Relaxed structures from a DFT study of these cases:
- trichloro(cyclopentadienyl)hafnium adsorbed on amorphous TiO2 with 4.1 OH per nm²
- the reaction HfCpCl3 → Hf(C5H5)Cl2* + Cl* (HfCpCl3 = trichloro(cyclopentadienyl)hafnium) on amorphous TiO2 with 4.1 OH per nm²
- the reaction O-H* + HfCpCl3 → O-Hf(C5H5)Cl2* + HCl (HfCpCl3 = trichloro(cyclopentadienyl)hafnium) on amorphous TiO2 with 4.1 OH per nm²
- the reaction O-H* + HfCpCl3 → O-HfCl3* + CpH (HfCpCl3 = trichloro(cyclopentadienyl)hafnium) on amorphous TiO2 with 4.1 OH per nm²

They can include metastable forms and reference structures, such as a clean host or a free molecule. Learned potentials proposed many of the starting structures, and made any amorphous part.

A slab (C5Cl3H11HfO75Ti36), relaxed in r2SCAN+rVV10 with the first 47 atoms held:
131
Lattice="13 0 0 -6.5 11.2583 0 0 0 32.5" pbc="T T F"
O 7.145 3.862 6
O -3.152 5.491 6.403
O 4.19 3.112 6.476
O 3.922 0.177 6.751
Ti 8.773 4.061 6.781
O -2.293 8.465 6.923
O 9.6 2.466 7.042
Ti 5.65 3.967 7.07
Ti -2.344 6.75 7.476
Ti 3.905 1.723 7.724
O 5.365 5.664 7.66
Ti -2.189 10.043 7.885
O -0.652 6.258 7.987
Ti 9.406 1.253 8.396
O 8.118 4.448 8.43
O 4.618 8.38 8.356
O 4.009 11.092 8.418
O 5.609 2.754 8.466
O 7.615 0.843 8.588
O 2.293 1.978 8.579
O -0.467 9.516 8.633
O -3.709 9.711 8.83
Ti 5.281 6.845 9.042
O 4.681 0.531 9.054
O -3.212 6.684 9.059
O 7.301 7.459 9.077
O 1.489 4.777 9.332
O 6.505 10.214 9.358
Ti 4.756 9.804 9.48
Ti 6.247 1.338 9.596
Ti 8.244 5.801 9.605
Ti 0.102 5.889 9.558
Ti -5.104 9.102 9.731
O 9.808 2.031 9.946
O 3.756 6.204 9.909
Ti 1.299 1.832 10.098
Ti 0.307 9.35 10.187
O 2.165 9.78 10.227
O -0.526 1.768 10.281
O 6.402 5.481 10.282
O 0.693 7.411 10.531
Ti 2.87 4.807 10.566
O -1.097 5.112 10.661
O 4.293 3.589 10.766
O 5.373 8.192 10.752
O -0.17 11.157 10.923
O 1.778 0.325 10.963
O 6.775 2.568 11.085
Ti 10.992 1.438 11.202
O 8.909 5.046 11.156
O 1.807 3.082 11.339
O -1.38 8.975 11.273
O 4.385 10.734 11.268
Ti 5.801 4.262 11.45
O -4.385 8.773 11.431
Ti -2.451 4.964 11.85
Ti 2.673 10.145 11.947
O 1.97 5.525 12.097
O 8.772 0.729 12.16
O 10.705 3.071 12.153
Ti 1.533 7.3 12.256
O 3.133 8.149 12.346
Ti -2.832 8.575 12.335
O 4.679 5.602 12.359
Ti 5.073 7.518 12.364
O 0.943 9.34 12.424
O -2.459 6.765 12.557
Ti -0.73 10.383 12.648
Ti 2.166 0.069 12.729
Ti 7.446 1.834 12.69
O -2.677 10.585 12.769
O 6.785 7.006 12.996
O 11.942 1.199 13.073
Ti 1.873 3.372 13.215
O 6.29 3.888 13.324
O 5.455 9.024 13.429
O 6.281 0.704 13.49
O 2.182 1.626 13.583
O -5.576 10.355 13.64
O -2.232 4.764 13.817
O 0.483 6.879 13.803
Ti -1.453 3.032 13.884
O 0.273 3.682 13.945
Ti 5.439 10.835 13.919
Ti 7.299 8.377 14.024
O -1.127 9.053 13.953
O 3.491 10.538 14.033
O 8.345 2.611 14.141
H 0.481 5.951 14.095
O -3.801 8.194 14.054
O 3.229 4.039 14.222
Ti 4.742 4.98 14.191
Ti -2.993 6.45 14.449
O 4.337 6.725 14.648
O 8.44 5.638 14.89
Ti 7.432 4.173 15.038
H 7.104 0.421 15.051
O 10.775 2.355 15.327
Ti -0.218 8.157 15.25
O 1.301 9.119 15.371
O -1.737 6.897 15.632
O 7.851 0.431 15.678
O 5.831 4.704 15.678
O 6.644 8.162 15.688
Ti 2.748 10.163 15.657
O 5.775 11.11 15.679
Ti 9.05 1.948 15.833
H 6.284 10.428 16.144
Ti 4.958 7.572 16.157
O 8.133 3.283 16.533
O 3.888 8.993 16.456
Cl 0.84 6.413 16.764
O 9.835 0.414 16.865
H 10.807 0.424 16.907
O -0.944 8.801 16.957
H -0.398 9.414 17.457
Cl -1.956 4.526 17.567
H 5.444 5.726 17.622
O 4.99 6.579 17.649
Cl -3.878 7.532 17.622
Hf -1.561 6.893 17.854
H 0.862 8.2 19.338
H 0.549 5.582 19.747
C -0.053 7.721 19.653
H -1.53 9.394 19.762
C -0.212 6.335 19.878
C -1.304 8.344 19.876
C -2.229 7.342 20.25
C -1.555 6.105 20.253
H -3.278 7.493 20.446
H -1.997 5.144 20.455

A slab (C5Cl3H11HfO75Ti36), relaxed in r2SCAN+rVV10 with the first 47 atoms held:
131
Lattice="13 0 0 -6.5 11.2583 0 0 0 32.5" pbc="T T F"
O 7.145 3.862 6
O -3.152 5.491 6.403
O 4.19 3.112 6.476
O 3.922 0.177 6.751
Ti 8.773 4.061 6.781
O -2.293 8.465 6.923
O 9.6 2.466 7.042
Ti 5.65 3.967 7.07
Ti -2.344 6.75 7.476
Ti 3.905 1.723 7.724
O 5.365 5.664 7.66
Ti -2.189 10.043 7.885
O -0.652 6.258 7.987
Ti 9.406 1.253 8.396
O 8.118 4.448 8.43
O 4.618 8.38 8.356
O 4.009 11.092 8.418
O 5.609 2.754 8.466
O 7.615 0.843 8.588
O 2.293 1.978 8.579
O -0.467 9.516 8.633
O -3.709 9.711 8.83
Ti 5.281 6.845 9.042
O 4.681 0.531 9.054
O -3.212 6.684 9.059
O 7.301 7.459 9.077
O 1.489 4.777 9.332
O 6.505 10.214 9.358
Ti 4.756 9.804 9.48
Ti 6.247 1.338 9.596
Ti 8.244 5.801 9.605
Ti 0.102 5.889 9.558
Ti -5.104 9.102 9.731
O 9.808 2.031 9.946
O 3.756 6.204 9.909
Ti 1.299 1.832 10.098
Ti 0.307 9.35 10.187
O 2.165 9.78 10.227
O -0.526 1.768 10.281
O 6.402 5.481 10.282
O 0.693 7.411 10.531
Ti 2.87 4.807 10.566
O -1.097 5.112 10.661
O 4.293 3.589 10.766
O 5.373 8.192 10.752
O -0.17 11.157 10.923
O 1.778 0.325 10.963
O 6.777 2.57 11.08
Ti 10.992 1.436 11.201
O 8.907 5.048 11.157
O 1.806 3.082 11.341
O -1.379 8.975 11.285
O 4.383 10.735 11.265
Ti 5.801 4.262 11.449
O -4.389 8.76 11.43
Ti -2.452 4.961 11.848
Ti 2.673 10.139 11.95
O 1.966 5.526 12.097
O 8.767 0.724 12.164
O 10.703 3.065 12.152
Ti 1.525 7.299 12.267
Ti -2.841 8.57 12.334
O 4.677 5.602 12.354
Ti 5.074 7.519 12.367
O 3.129 8.15 12.35
O 0.934 9.345 12.416
O -2.449 6.765 12.555
Ti -0.733 10.397 12.638
Ti 2.167 0.078 12.731
Ti 7.45 1.842 12.688
O -2.68 10.584 12.771
O 6.786 6.996 13
O 11.951 1.201 13.074
Ti 1.87 3.38 13.217
O 6.295 3.894 13.322
O 5.471 9.024 13.426
O 6.266 0.721 13.478
O 2.177 1.634 13.59
O -5.56 10.351 13.641
O -2.234 4.757 13.808
O 0.465 6.874 13.805
Ti -1.455 3.025 13.884
O 0.268 3.693 13.947
Ti 5.452 10.836 13.922
H 0.382 5.935 14.044
Ti 7.308 8.368 14.025
O -1.116 9.095 13.998
O 3.517 10.543 14.023
O 8.354 2.62 14.131
O -3.789 8.193 14.055
O 3.23 4.044 14.22
Ti 4.745 4.984 14.185
Ti -2.974 6.442 14.454
O 4.339 6.731 14.635
O 8.459 5.636 14.932
H 7.11 0.398 15.017
Ti 7.439 4.175 15.042
O 10.773 2.376 15.339
Ti -0.202 8.194 15.259
O 1.394 9.049 15.255
O 7.867 0.402 15.631
O -1.705 6.863 15.615
Ti 2.76 10.143 15.639
O 5.833 4.713 15.673
O 6.657 8.145 15.687
O 5.791 11.118 15.678
Ti 9.045 1.931 15.824
Ti 4.964 7.564 16.152
H 6.278 10.427 16.153
O 8.114 3.253 16.529
O 3.927 9.002 16.453
H -1.734 9.391 16.829
O 9.83 0.413 16.858
H 10.8 0.427 16.916
Cl 0.825 6.521 16.875
O -0.908 8.897 16.927
Cl -3.747 7.911 17.539
Cl -2.142 4.638 17.617
H 5.347 5.674 17.582
O 4.947 6.553 17.633
Hf -1.529 6.948 17.873
H 0.807 8.34 19.378
C -0.087 7.826 19.695
H -1.609 9.447 19.745
H 0.585 5.706 19.821
C -0.205 6.434 19.924
C -1.358 8.407 19.885
C -2.262 7.375 20.242
C -1.547 6.162 20.274
H -3.318 7.495 20.419
H -1.962 5.189 20.476

A slab (C5Cl3H11HfO75Ti36), relaxed in r2SCAN+rVV10 with the first 47 atoms held:
131
Lattice="13 0 0 -6.5 11.2583 0 0 0 32.5" pbc="T T F"
O 7.145 3.862 6
O -3.152 5.491 6.403
O 4.19 3.112 6.476
O 3.922 0.177 6.751
Ti 8.773 4.061 6.781
O -2.293 8.465 6.923
O 9.6 2.466 7.042
Ti 5.65 3.967 7.07
Ti -2.344 6.75 7.476
Ti 3.905 1.723 7.724
O 5.365 5.664 7.66
Ti -2.189 10.043 7.885
O -0.652 6.258 7.987
Ti 9.406 1.253 8.396
O 8.118 4.448 8.43
O 4.618 8.38 8.356
O 4.009 11.092 8.418
O 5.609 2.754 8.466
O 7.615 0.843 8.588
O 2.293 1.978 8.579
O -0.467 9.516 8.633
O -3.709 9.711 8.83
Ti 5.281 6.845 9.042
O 4.681 0.531 9.054
O -3.212 6.684 9.059
O 7.301 7.459 9.077
O 1.489 4.777 9.332
O 6.505 10.214 9.358
Ti 4.756 9.804 9.48
Ti 6.247 1.338 9.596
Ti 8.244 5.801 9.605
Ti 0.102 5.889 9.558
Ti -5.104 9.102 9.731
O 9.808 2.031 9.946
O 3.756 6.204 9.909
Ti 1.299 1.832 10.098
Ti 0.307 9.35 10.187
O 2.165 9.78 10.227
O -0.526 1.768 10.281
O 6.402 5.481 10.282
O 0.693 7.411 10.531
Ti 2.87 4.807 10.566
O -1.097 5.112 10.661
O 4.293 3.589 10.766
O 5.373 8.192 10.752
O -0.17 11.157 10.923
O 1.778 0.325 10.963
O 6.79 2.6 11.079
Ti 10.984 1.415 11.199
O 8.905 5.05 11.158
O 1.807 3.08 11.341
O -1.385 8.982 11.25
O 4.406 10.709 11.277
O -4.377 8.747 11.43
Ti 5.793 4.273 11.454
Ti -2.451 4.956 11.842
Ti 2.669 10.104 11.964
O 8.814 0.712 12.131
O 10.7 3.062 12.139
O 1.941 5.506 12.094
Ti 1.488 7.288 12.308
Ti 5.073 7.486 12.348
Ti -2.804 8.577 12.325
O 4.655 5.571 12.433
O 3.121 8.101 12.378
O 0.938 9.363 12.429
Ti 7.511 1.834 12.647
O -2.428 6.759 12.553
Ti -0.746 10.456 12.619
Ti 2.151 0.1 12.728
O -2.7 10.621 12.717
O 6.8 6.982 12.968
O 11.848 1.179 13.101
Ti 1.82 3.403 13.212
O 6.232 0.804 13.335
O 6.325 3.952 13.353
O 5.429 8.944 13.47
O 2.131 1.661 13.591
O -5.619 10.346 13.561
O -2.263 4.739 13.808
Ti -1.519 2.989 13.9
O 0.202 3.65 13.943
O 0.484 6.922 13.854
Ti 7.34 8.384 13.949
O -1.185 9.129 13.902
Ti 5.371 10.78 13.896
H 0.237 5.996 14.002
O 3.457 10.447 13.994
O 8.43 2.643 14.089
O -3.78 8.166 14.057
O 3.163 4.07 14.261
Ti 4.726 4.915 14.27
Ti -2.954 6.43 14.447
O 4.467 6.587 14.873
Ti 7.464 4.111 14.952
O 8.481 5.567 15.017
O 7.881 0.321 15.402
O 10.709 2.417 15.417
Ti -0.501 8.357 15.364
H 6.908 0.499 15.502
O 1.32 8.836 15.493
O -1.661 6.863 15.56
Ti 2.647 10.003 15.617
O 5.785 11.14 15.622
O 6.813 8.228 15.666
Ti 9.008 1.807 15.813
O 5.812 4.388 15.803
Cl 5.18 1.35 15.971
H 6.394 10.541 16.078
Ti 5.143 7.686 16.212
O 3.969 9.023 16.393
O 7.888 3.035 16.494
O -1.107 9.387 16.684
O 9.803 0.307 16.786
H 10.773 0.287 16.846
H 2.847 2.643 16.789
H -1.202 10.342 16.813
H 3.414 5.206 17.329
C 3.326 3.01 17.682
Hf 5.838 3.167 17.663
O 5.286 6.946 17.807
C 3.637 4.358 17.957
H 6.012 6.36 18.132
Cl 7.306 4.908 18.636
H 3.769 1.148 18.82
Cl 6.988 1.401 18.838
C 3.806 2.224 18.754
C 4.298 4.409 19.208
C 4.403 3.09 19.698
H 4.663 5.297 19.692
H 4.892 2.79 20.611

A slab (C5Cl3H11HfO75Ti36), relaxed in r2SCAN+rVV10 with the first 47 atoms held:
131
Lattice="13 0 0 -6.5 11.2583 0 0 0 32.5" pbc="T T F"
O 7.145 3.862 6
O -3.152 5.491 6.403
O 4.19 3.112 6.476
O 3.922 0.177 6.751
Ti 8.773 4.061 6.781
O -2.293 8.465 6.923
O 9.6 2.466 7.042
Ti 5.65 3.967 7.07
Ti -2.344 6.75 7.476
Ti 3.905 1.723 7.724
O 5.365 5.664 7.66
Ti -2.189 10.043 7.885
O -0.652 6.258 7.987
Ti 9.406 1.253 8.396
O 8.118 4.448 8.43
O 4.618 8.38 8.356
O 4.009 11.092 8.418
O 5.609 2.754 8.466
O 7.615 0.843 8.588
O 2.293 1.978 8.579
O -0.467 9.516 8.633
O -3.709 9.711 8.83
Ti 5.281 6.845 9.042
O 4.681 0.531 9.054
O -3.212 6.684 9.059
O 7.301 7.459 9.077
O 1.489 4.777 9.332
O 6.505 10.214 9.358
Ti 4.756 9.804 9.48
Ti 6.247 1.338 9.596
Ti 8.244 5.801 9.605
Ti 0.102 5.889 9.558
Ti -5.104 9.102 9.731
O 9.808 2.031 9.946
O 3.756 6.204 9.909
Ti 1.299 1.832 10.098
Ti 0.307 9.35 10.187
O 2.165 9.78 10.227
O -0.526 1.768 10.281
O 6.402 5.481 10.282
O 0.693 7.411 10.531
Ti 2.87 4.807 10.566
O -1.097 5.112 10.661
O 4.293 3.589 10.766
O 5.373 8.192 10.752
O -0.17 11.157 10.923
O 1.778 0.325 10.963
O 6.777 2.57 11.08
Ti 10.992 1.435 11.2
O 8.907 5.048 11.158
O 1.806 3.082 11.341
O -1.378 8.977 11.292
O 4.383 10.735 11.265
Ti 5.801 4.262 11.449
O -4.393 8.755 11.43
Ti -2.452 4.961 11.848
Ti 2.673 10.141 11.95
O 1.966 5.525 12.097
O 8.768 0.724 12.164
O 10.703 3.065 12.151
Ti 1.527 7.301 12.267
O 3.131 8.15 12.349
Ti -2.848 8.57 12.334
O 4.678 5.604 12.353
Ti 5.074 7.52 12.367
O 0.936 9.344 12.418
O -2.447 6.765 12.555
Ti -0.733 10.392 12.641
Ti 2.169 0.081 12.732
Ti 7.448 1.841 12.688
O -2.683 10.578 12.773
O 6.787 6.996 13.001
O 11.956 1.2 13.072
Ti 1.873 3.385 13.216
O 6.294 3.894 13.322
O 5.476 9.025 13.427
O 6.265 0.721 13.477
O 2.184 1.638 13.589
O -5.557 10.353 13.644
O -2.23 4.756 13.807
O 0.466 6.879 13.805
Ti -1.452 3.024 13.882
O 0.271 3.692 13.948
Ti 5.456 10.837 13.923
H 0.381 5.939 14.041
Ti 7.309 8.367 14.026
O -1.105 9.106 14.013
O 3.521 10.544 14.023
O 8.352 2.62 14.132
O -3.785 8.194 14.055
O 3.232 4.048 14.222
Ti 4.747 4.987 14.184
Ti -2.969 6.441 14.452
O 4.341 6.735 14.631
O 8.464 5.636 14.931
H 7.113 0.396 15.016
Ti 7.441 4.178 15.042
O 10.773 2.37 15.333
Ti -0.195 8.193 15.267
O 1.403 9.046 15.265
O 7.869 0.4 15.631
O -1.699 6.861 15.613
Ti 2.767 10.144 15.64
O 5.837 4.722 15.672
O 6.663 8.14 15.689
O 5.795 11.122 15.679
Ti 9.045 1.932 15.823
Ti 4.967 7.562 16.151
H 6.279 10.431 16.156
O 8.116 3.256 16.529
O 3.937 9.005 16.452
O 9.833 0.415 16.859
H 10.802 0.433 16.914
Cl 0.834 6.506 16.868
O -0.897 8.882 16.944
H -1.721 9.38 16.85
Cl -2.132 4.616 17.59
H 5.354 5.683 17.596
O 4.937 6.554 17.635
Cl -3.737 7.892 17.556
Hf -1.519 6.923 17.871
H 0.764 8.378 19.391
C -0.104 7.819 19.703
H 0.661 5.73 19.779
H -1.695 9.371 19.795
C -0.16 6.419 19.903
C -1.398 8.34 19.911
C -2.254 7.263 20.248
C -1.487 6.081 20.252
H -1.86 5.086 20.43
H -3.314 7.333 20.432

A slab (C5Cl3H11HfO75Ti36), relaxed in r2SCAN+rVV10 with the first 47 atoms held:
131
Lattice="13 0 0 -6.5 11.2583 0 0 0 32.5" pbc="T T F"
O 7.145 3.862 6
O -3.152 5.491 6.403
O 4.19 3.112 6.476
O 3.922 0.177 6.751
Ti 8.773 4.061 6.781
O -2.293 8.465 6.923
O 9.6 2.466 7.042
Ti 5.65 3.967 7.07
Ti -2.344 6.75 7.476
Ti 3.905 1.723 7.724
O 5.365 5.664 7.66
Ti -2.189 10.043 7.885
O -0.652 6.258 7.987
Ti 9.406 1.253 8.396
O 8.118 4.448 8.43
O 4.618 8.38 8.356
O 4.009 11.092 8.418
O 5.609 2.754 8.466
O 7.615 0.843 8.588
O 2.293 1.978 8.579
O -0.467 9.516 8.633
O -3.709 9.711 8.83
Ti 5.281 6.845 9.042
O 4.681 0.531 9.054
O -3.212 6.684 9.059
O 7.301 7.459 9.077
O 1.489 4.777 9.332
O 6.505 10.214 9.358
Ti 4.756 9.804 9.48
Ti 6.247 1.338 9.596
Ti 8.244 5.801 9.605
Ti 0.102 5.889 9.558
Ti -5.104 9.102 9.731
O 9.808 2.031 9.946
O 3.756 6.204 9.909
Ti 1.299 1.832 10.098
Ti 0.307 9.35 10.187
O 2.165 9.78 10.227
O -0.526 1.768 10.281
O 6.402 5.481 10.282
O 0.693 7.411 10.531
Ti 2.87 4.807 10.566
O -1.097 5.112 10.661
O 4.293 3.589 10.766
O 5.373 8.192 10.752
O -0.17 11.157 10.923
O 1.778 0.325 10.963
O 6.782 2.567 11.072
Ti 10.99 1.426 11.2
O 8.902 5.041 11.156
O 1.808 3.076 11.348
O -1.391 8.99 11.261
O 4.387 10.725 11.28
Ti 5.81 4.255 11.441
O -4.391 8.758 11.43
Ti -2.451 4.949 11.836
Ti 2.66 10.128 11.959
O 1.959 5.517 12.099
O 8.759 0.718 12.166
O 10.695 3.055 12.153
Ti 1.507 7.294 12.298
Ti -2.834 8.576 12.33
O 4.68 5.589 12.35
Ti 5.067 7.504 12.361
O 3.119 8.135 12.354
O 0.927 9.359 12.432
O -2.437 6.766 12.52
Ti -0.759 10.427 12.611
Ti 2.138 0.083 12.734
Ti 7.448 1.844 12.685
O -2.706 10.62 12.726
O 6.792 6.972 12.988
O 11.914 1.19 13.082
Ti 1.877 3.387 13.217
O 6.328 3.889 13.313
O 6.24 0.745 13.471
O 5.452 8.965 13.471
O 2.174 1.639 13.609
O -5.605 10.339 13.614
O -2.188 4.757 13.785
Ti -1.449 2.996 13.884
O 0.502 6.904 13.861
O -1.193 9.129 13.921
Ti 5.406 10.798 13.909
O 0.271 3.667 13.953
H 0.257 5.972 13.983
Ti 7.31 8.341 14.017
O 3.478 10.483 14.028
O 8.37 2.603 14.129
O -3.784 8.17 14.054
O 3.262 4.031 14.218
Ti 4.781 4.979 14.172
Ti -2.911 6.437 14.424
O 4.337 6.704 14.638
H 7.081 0.373 14.995
Ti 7.493 4.169 15.049
O 8.555 5.601 15
Ti -0.406 8.305 15.307
H 4.141 1.834 15.413
O 10.762 2.426 15.375
O 1.359 8.879 15.431
O 7.849 0.346 15.595
O -1.628 6.867 15.555
Ti 2.696 10.044 15.648
O 5.777 11.129 15.636
O 5.898 4.747 15.656
O 6.724 8.025 15.684
Ti 9.048 1.875 15.805
Ti 4.998 7.549 16.135
H 6.602 10.843 16.062
O 3.957 8.981 16.432
C 4.303 2.016 16.467
O 8.146 3.207 16.536
Cl -4.158 10.437 16.726
O 9.821 0.345 16.819
H 3.24 3.945 16.804
O -0.969 9.229 16.774
H 10.791 0.325 16.877
H -1.898 9.163 17.029
H 5.439 0.206 17.124
C 3.821 3.127 17.199
C 4.984 1.157 17.369
Cl 0.662 2.354 17.437
H 5.343 5.644 17.514
O 4.902 6.502 17.6
Hf 2.59 1.165 18.003
C 4.189 2.95 18.555
C 4.914 1.736 18.656
H 3.941 3.615 19.37
H 5.312 1.312 19.565
Cl 2.263 0.49 20.207

A slab (C5Cl3H11HfO75Ti36), relaxed in r2SCAN+rVV10 with the first 47 atoms held:
131
Lattice="13 0 0 -6.5 11.2583 0 0 0 32.5" pbc="T T F"
O 7.145 3.862 6
O -3.152 5.491 6.403
O 4.19 3.112 6.476
O 3.922 0.177 6.751
Ti 8.773 4.061 6.781
O -2.293 8.465 6.923
O 9.6 2.466 7.042
Ti 5.65 3.967 7.07
Ti -2.344 6.75 7.476
Ti 3.905 1.723 7.724
O 5.365 5.664 7.66
Ti -2.189 10.043 7.885
O -0.652 6.258 7.987
Ti 9.406 1.253 8.396
O 8.118 4.448 8.43
O 4.618 8.38 8.356
O 4.009 11.092 8.418
O 5.609 2.754 8.466
O 7.615 0.843 8.588
O 2.293 1.978 8.579
O -0.467 9.516 8.633
O -3.709 9.711 8.83
Ti 5.281 6.845 9.042
O 4.681 0.531 9.054
O -3.212 6.684 9.059
O 7.301 7.459 9.077
O 1.489 4.777 9.332
O 6.505 10.214 9.358
Ti 4.756 9.804 9.48
Ti 6.247 1.338 9.596
Ti 8.244 5.801 9.605
Ti 0.102 5.889 9.558
Ti -5.104 9.102 9.731
O 9.808 2.031 9.946
O 3.756 6.204 9.909
Ti 1.299 1.832 10.098
Ti 0.307 9.35 10.187
O 2.165 9.78 10.227
O -0.526 1.768 10.281
O 6.402 5.481 10.282
O 0.693 7.411 10.531
Ti 2.87 4.807 10.566
O -1.097 5.112 10.661
O 4.293 3.589 10.766
O 5.373 8.192 10.752
O -0.17 11.157 10.923
O 1.778 0.325 10.963
O 6.776 2.567 11.08
Ti 10.99 1.436 11.202
O 8.906 5.046 11.157
O 1.807 3.081 11.343
O -1.393 8.987 11.254
O 4.384 10.734 11.268
Ti 5.803 4.261 11.446
O -4.394 8.776 11.43
Ti -2.451 4.966 11.845
Ti 2.673 10.125 11.947
O 1.96 5.526 12.095
O 8.767 0.714 12.158
O 10.699 3.07 12.154
Ti 1.504 7.293 12.286
Ti -2.834 8.578 12.326
O 4.673 5.594 12.357
Ti 5.065 7.514 12.363
O 3.116 8.139 12.357
O 0.926 9.34 12.403
O -2.453 6.772 12.532
Ti -0.74 10.39 12.632
Ti 2.156 0.069 12.73
Ti 7.447 1.822 12.68
O -2.685 10.598 12.762
O 6.775 6.989 12.997
O 11.929 1.203 13.09
Ti 1.87 3.372 13.216
O 6.309 3.896 13.318
O 5.452 9.011 13.439
O 6.265 0.709 13.481
O 2.158 1.627 13.59
O -5.581 10.347 13.638
O -2.213 4.775 13.811
O 0.444 6.846 13.823
Ti -1.453 3.028 13.882
O -1.155 9.042 13.922
Ti 5.444 10.829 13.931
O 0.267 3.693 13.953
H 0.359 5.901 14.039
O -3.812 8.192 14.037
Ti 7.292 8.363 14.025
O 3.514 10.553 14.035
O 8.361 2.603 14.121
O 3.239 4.027 14.213
Ti 4.75 4.974 14.187
Ti -2.988 6.461 14.434
O 4.338 6.708 14.653
H 7.087 0.388 15.044
Ti 7.446 4.164 15.025
O 8.47 5.634 14.958
O 1.372 9.047 15.178
Ti -0.236 8.223 15.262
O 10.779 2.448 15.378
O 7.854 0.394 15.645
Ti 2.733 10.127 15.636
O 5.848 4.682 15.673
O -1.835 6.922 15.687
O 6.662 8.108 15.687
O 5.806 11.138 15.679
Ti 9.049 1.917 15.808
Ti 4.961 7.559 16.16
H 6.381 10.53 16.166
O 3.903 8.989 16.438
O 8.147 3.254 16.519
H -1.761 9.65 16.689
O 9.849 0.408 16.823
O -0.964 9.103 16.765
H 10.82 0.404 16.873
H -2.178 4.396 16.855
Cl 0.667 6.696 17.016
H 5.3 5.637 17.582
O 4.95 6.537 17.629
Cl -3.718 8.684 17.588
H 8.618 5.715 17.662
C -2.318 4.892 17.803
Hf -1.72 7.306 17.926
C 9.526 5.58 18.227
H -0.347 4.592 18.798
C -1.346 4.995 18.829
C -3.216 6.112 19.515
Cl -0.752 8.568 19.703
C -1.911 5.733 19.89
H 9.108 6.724 20.091
H -1.41 6.011 20.802

A slab (C5Cl3H11HfO75Ti36), relaxed in r2SCAN+rVV10 with the first 47 atoms held:
131
Lattice="13 0 0 -6.5 11.2583 0 0 0 32.5" pbc="T T F"
O 7.145 3.862 6
O -3.152 5.491 6.403
O 4.19 3.112 6.476
O 3.922 0.177 6.751
Ti 8.773 4.061 6.781
O -2.293 8.465 6.923
O 9.6 2.466 7.042
Ti 5.65 3.967 7.07
Ti -2.344 6.75 7.476
Ti 3.905 1.723 7.724
O 5.365 5.664 7.66
Ti -2.189 10.043 7.885
O -0.652 6.258 7.987
Ti 9.406 1.253 8.396
O 8.118 4.448 8.43
O 4.618 8.38 8.356
O 4.009 11.092 8.418
O 5.609 2.754 8.466
O 7.615 0.843 8.588
O 2.293 1.978 8.579
O -0.467 9.516 8.633
O -3.709 9.711 8.83
Ti 5.281 6.845 9.042
O 4.681 0.531 9.054
O -3.212 6.684 9.059
O 7.301 7.459 9.077
O 1.489 4.777 9.332
O 6.505 10.214 9.358
Ti 4.756 9.804 9.48
Ti 6.247 1.338 9.596
Ti 8.244 5.801 9.605
Ti 0.102 5.889 9.558
Ti -5.104 9.102 9.731
O 9.808 2.031 9.946
O 3.756 6.204 9.909
Ti 1.299 1.832 10.098
Ti 0.307 9.35 10.187
O 2.165 9.78 10.227
O -0.526 1.768 10.281
O 6.402 5.481 10.282
O 0.693 7.411 10.531
Ti 2.87 4.807 10.566
O -1.097 5.112 10.661
O 4.293 3.589 10.766
O 5.373 8.192 10.752
O -0.17 11.157 10.923
O 1.778 0.325 10.963
O 6.772 2.561 11.082
O 8.925 5.039 11.146
Ti 10.989 1.45 11.21
O -1.394 8.972 11.24
O 1.809 3.081 11.339
O 4.388 10.745 11.267
Ti 5.803 4.256 11.445
O -4.397 8.803 11.439
Ti -2.439 4.971 11.856
Ti 2.684 10.128 11.934
O 8.774 0.712 12.148
O 1.982 5.526 12.1
O 10.695 3.084 12.188
Ti 1.518 7.295 12.253
Ti -2.825 8.584 12.324
O 4.687 5.595 12.358
Ti 5.061 7.521 12.364
O 3.126 8.154 12.353
O 0.942 9.325 12.403
O -2.491 6.77 12.541
Ti 2.172 0.053 12.723
Ti 7.427 1.782 12.673
Ti -0.723 10.332 12.672
O -2.675 10.579 12.771
O 6.771 7.021 12.975
O 11.93 1.211 13.094
Ti 1.905 3.353 13.218
O 6.279 3.855 13.322
O 5.437 9.036 13.431
O 6.294 0.652 13.516
O 2.22 1.611 13.575
O -5.587 10.366 13.65
O 0.384 6.85 13.729
O -2.097 4.831 13.84
Ti -1.424 3.051 13.902
O -1.152 8.963 13.881
Ti 5.454 10.846 13.939
O 0.315 3.643 13.971
O -3.827 8.186 14.049
Ti 7.279 8.385 14.014
O 8.339 2.554 14.126
H 0.49 5.943 14.065
O 3.502 10.583 14.063
O 3.252 4.027 14.231
Ti 4.75 4.984 14.187
Ti -2.997 6.467 14.429
O 8.452 5.568 14.639
O 4.332 6.725 14.633
Ti 7.434 4.147 14.987
H 7.094 0.407 15.104
Ti -0.189 8.122 15.269
O 1.277 9.138 15.254
O 10.791 2.468 15.384
O 5.869 4.723 15.662
O 6.634 8.122 15.67
Ti 2.728 10.17 15.651
O 5.816 11.155 15.692
O 7.823 0.424 15.754
Ti 9.065 1.946 15.806
O -1.97 7.089 15.809
Ti 4.939 7.579 16.145
H 6.501 10.648 16.153
O 3.842 8.987 16.447
O 8.192 3.301 16.504
Cl 0.847 6.448 16.568
O -0.995 9.154 16.725
O 9.879 0.424 16.823
H 10.853 0.408 16.827
H -0.547 9.911 17.109
Cl -3.947 9.882 17.39
Cl 8.632 6.434 17.539
H 5.453 5.738 17.593
O 4.955 6.567 17.621
Hf -2.529 7.983 17.664
H 0.332 8.17 18.919
H -0.872 5.81 19.147
C -0.66 8.017 19.314
C -1.3 6.761 19.427
C -1.57 9.012 19.737
H -1.398 10.078 19.74
C -2.594 6.983 19.963
C -2.763 8.369 20.146
H -3.337 6.226 20.151
H -3.66 8.859 20.491
